Relaxed structures: F-43m GaP(110) on Cmcm Sr2Ta2O7(010)

1 cell of GaP(110) on 1 of Sr2Ta2O7(010), with [1-10] along [100]; the film is strained by +4.7% and +2.9% in the plane and −1.8% along its normal. The learned potential PET-MAD placed the film on the substrate, for up to three pairs of terminations. DFT then relaxed up to 6 Å on each side of the interface, with the rest of the substrate held and the rest of the film rigid, and the same atoms of each slab alone.

The interface (10 Ga, 28 O, 10 P, 8 Sr and 8 Ta atoms), relaxed in r2SCAN+rVV10:
64
Lattice="3.9549 0 0 0 5.6893 0 0 0 57.6" pbc="T T F"
O 1.979 2.858 6.846
O 1.978 5.657 6.858
Sr 0 4.257 7.351
Ta 1.979 1.418 7.964
O 0 1.422 8.328
O 1.977 0.03 9.695
O 1.975 2.824 9.686
Sr 0.005 1.424 10.931
Ta 1.982 4.268 10.919
O 0 4.267 11.127
O 1.977 0 12.409
O 1.977 2.845 12.409
O 0 1.422 13.69
Ta 1.977 1.422 13.905
Sr 0 4.267 13.864
O 1.977 2.893 15.114
O 1.977 5.641 15.114
O 0 4.267 16.473
Ta 1.977 4.267 16.759
O 1.977 2.907 18.031
O 1.977 5.627 18.031
Sr 0 1.422 18.197
Sr 1.977 4.267 20.213
O 0 0.062 20.379
O 0 2.783 20.379
Ta 0 1.422 21.65
O 1.977 1.422 21.937
O 0 0.048 23.296
O 0 2.796 23.296
Sr 1.977 1.422 24.546
Ta 0 4.267 24.504
O 1.977 4.267 24.72
O 0 0 26.001
O 0 2.845 26.001
O 1.978 1.448 27.301
Sr 1.978 4.264 27.442
Ta 0 1.442 27.509
O 0 5.51 28.546
O 0 2.777 28.845
O 1.978 4.257 30.095
Ta 0.001 4.508 30.361
O 0.001 0.45 31.12
Sr 1.978 1.829 31.528
O 0 3.376 31.92
P 1.978 5.411 33.7
Ga 0 4.157 33.828
P 0.001 2.483 35.527
Ga 1.978 1.094 35.593
Ga 0.001 3.95 37.439
P 1.978 5.344 37.476
Ga 1.978 1.11 39.341
P 0.001 2.506 39.342
Ga 0 3.955 41.229
P 1.979 5.351 41.23
Ga 1.978 1.11 43.117
P 0.001 2.506 43.117
Ga 0 3.955 45.005
P 1.979 5.351 45.005
Ga 1.982 1.123 46.872
P 0.005 2.527 46.899
Ga 0.009 3.96 48.835
P 1.986 5.34 48.777
Ga 1.982 1.493 50.224
P 0.006 2.62 50.801

The strained slab of F-43m GaP(110) alone (10 Ga and 10 P atoms), relaxed in r2SCAN+rVV10:
20
Lattice="3.9549 0 0 0 5.6893 0 0 0 30.72" pbc="T T F"
P 1.979 5.463 6.73
Ga 0 4.337 7.308
Ga 1.982 1.114 8.699
P 0.003 2.494 8.756
P 1.977 5.37 10.635
Ga 0 3.966 10.662
Ga 1.972 1.109 12.53
P 3.951 2.504 12.531
Ga 3.95 3.953 14.418
P 1.974 5.349 14.418
Ga 1.972 1.109 16.306
P 3.951 2.504 16.306
Ga 3.95 3.953 18.193
P 1.974 5.349 18.194
Ga 1.977 1.122 20.061
P 0 2.526 20.088
Ga 0.004 3.959 22.024
P 1.981 5.338 21.965
Ga 1.977 1.491 23.413
P 0.001 2.619 23.99
